Relaxed surfaces of TiSnCo2 (Fm-3m)

Miller indices refer to the conventional cell with roughly a = 6.0 Å. A slab's termination, or an adsorbate's site, needn't be the most stable one. Unless it was free, the lattice is the bulk crystal's, which may come from another functional.

A (110) slab (8 Co, 4 Sn and 4 Ti atoms, net moment 4.2 μB), relaxed in RPBE:
16
Lattice="4.3433 0 0 0 6.1424 0 0 0 21.215" pbc="T T F"
Sn 0 3.071 7.083
Ti 0 0 7.451
Co 2.172 1.598 7.557
Co 2.172 4.544 7.557
Co 0 1.537 9.434
Co 0 4.605 9.434
Ti 2.172 3.071 9.474
Sn 2.172 0 9.603
Sn 0 3.071 11.612
Ti 0 0 11.741
Co 2.172 1.534 11.781
Co 2.172 4.608 11.781
Co 0 1.473 13.658
Co 0 4.67 13.658
Ti 2.172 3.071 13.764
Sn 2.172 0 14.132

A (110) slab with C added as an adsorbate (1 C, 16 Co, 8 Sn and 8 Ti atoms, net moment 8.3 μB), relaxed in RPBE with the first 16 atoms held:
33
Lattice="4.3433 6.1424 0 -4.3433 6.1424 0 0 0 21.215" pbc="T T F"
Sn 0 3.071 5.833
Sn 0 9.214 5.833
Ti 0 0 6.201
Ti 0 6.142 6.201
Co -2.172 4.544 6.307
Co 2.172 4.544 6.307
Co -2.172 7.741 6.307
Co 2.172 7.741 6.307
Co 0 1.537 8.184
Ti -2.172 3.071 8.224
Ti 2.172 3.071 8.224
Co 0 4.605 8.184
Co 0 7.68 8.184
Co 0 10.748 8.184
Sn -2.172 6.142 8.353
Sn 2.172 6.142 8.353
Sn 0 9.214 10.349
Sn 0 3.071 10.369
Co -2.146 4.613 10.548
Co 2.146 4.612 10.548
Ti 0 6.178 10.464
Co -2.197 7.673 10.548
Co 2.197 7.672 10.549
Ti 0 12.249 10.464
Co 0 7.662 12.405
Co 0 10.766 12.404
Co 0 1.353 12.52
Co 0 4.789 12.52
Ti -2.13 9.213 12.57
Ti 2.13 9.214 12.571
Sn -2.171 6.142 12.872
Sn 2.172 6.142 12.872
C 0 3.071 12.997

A (110) slab with CH3 added as an adsorbate (1 C, 16 Co, 3 H, 8 Sn and 8 Ti atoms, net moment 8.8 μB), relaxed in RPBE with the first 16 atoms held:
36
Lattice="4.3433 6.1424 0 -4.3433 6.1424 0 0 0 21.215" pbc="T T F"
Sn 0 3.071 5.833
Sn 0 9.214 5.833
Ti 0 0 6.201
Ti 0 6.142 6.201
Co -2.172 4.544 6.307
Co 2.172 4.544 6.307
Co -2.172 7.741 6.307
Co 2.172 7.741 6.307
Co 0 1.537 8.184
Ti -2.172 3.071 8.224
Ti 2.172 3.071 8.224
Co 0 4.605 8.184
Co 0 7.68 8.184
Co 0 10.748 8.184
Sn -2.172 6.142 8.353
Sn 2.172 6.142 8.353
Sn -0.011 3.071 10.346
Sn 0.009 9.212 10.351
Ti -0.004 0.006 10.51
Co -2.164 4.619 10.537
Co 2.157 4.603 10.536
Ti -0.004 6.132 10.512
Co -2.189 7.68 10.539
Co 2.181 7.664 10.538
Co -0.019 7.624 12.404
Co -0.021 10.805 12.4
Co -0.019 1.631 12.504
Co -0.019 4.516 12.501
Ti -2.088 9.213 12.519
Ti 2.101 9.211 12.558
Sn 2.146 6.125 12.825
Sn -2.2 6.159 12.824
C -0.555 3.074 14.115
H 0.011 2.198 14.521
H 0.006 3.966 14.499
H -1.512 3.079 14.694

A (110) slab with CH3 added as an adsorbate (1 C, 16 Co, 3 H, 8 Sn and 8 Ti atoms, net moment 8.9 μB), relaxed in RPBE with the first 16 atoms held:
36
Lattice="4.3433 6.1424 0 -4.3433 6.1424 0 0 0 21.215" pbc="T T F"
Sn 0 3.071 5.833
Sn 0 9.214 5.833
Ti 0 0 6.201
Ti 0 6.142 6.201
Co -2.172 4.544 6.307
Co 2.172 4.544 6.307
Co -2.172 7.741 6.307
Co 2.172 7.741 6.307
Co 0 1.537 8.184
Ti -2.172 3.071 8.224
Ti 2.172 3.071 8.224
Co 0 4.605 8.184
Co 0 7.68 8.184
Co 0 10.748 8.184
Sn -2.172 6.142 8.353
Sn 2.172 6.142 8.353
Sn 0 3.079 10.33
Sn 0 9.196 10.378
Co -2.178 4.597 10.533
Co 2.178 4.597 10.533
Ti 0 6.157 10.478
Co -2.209 7.679 10.549
Co 2.209 7.679 10.549
Ti 0 12.254 10.492
Co 0 4.756 12.318
Co 0 7.646 12.444
Co 0 10.746 12.433
Co 0 1.636 12.464
Ti -2.114 3.051 12.582
Ti 2.114 3.051 12.582
Sn -2.208 6.143 12.824
Sn 2.208 6.143 12.824
C 0 2.674 14.266
H -0.857 3.33 14.571
H 0.857 3.33 14.571
H 0 1.851 14.997
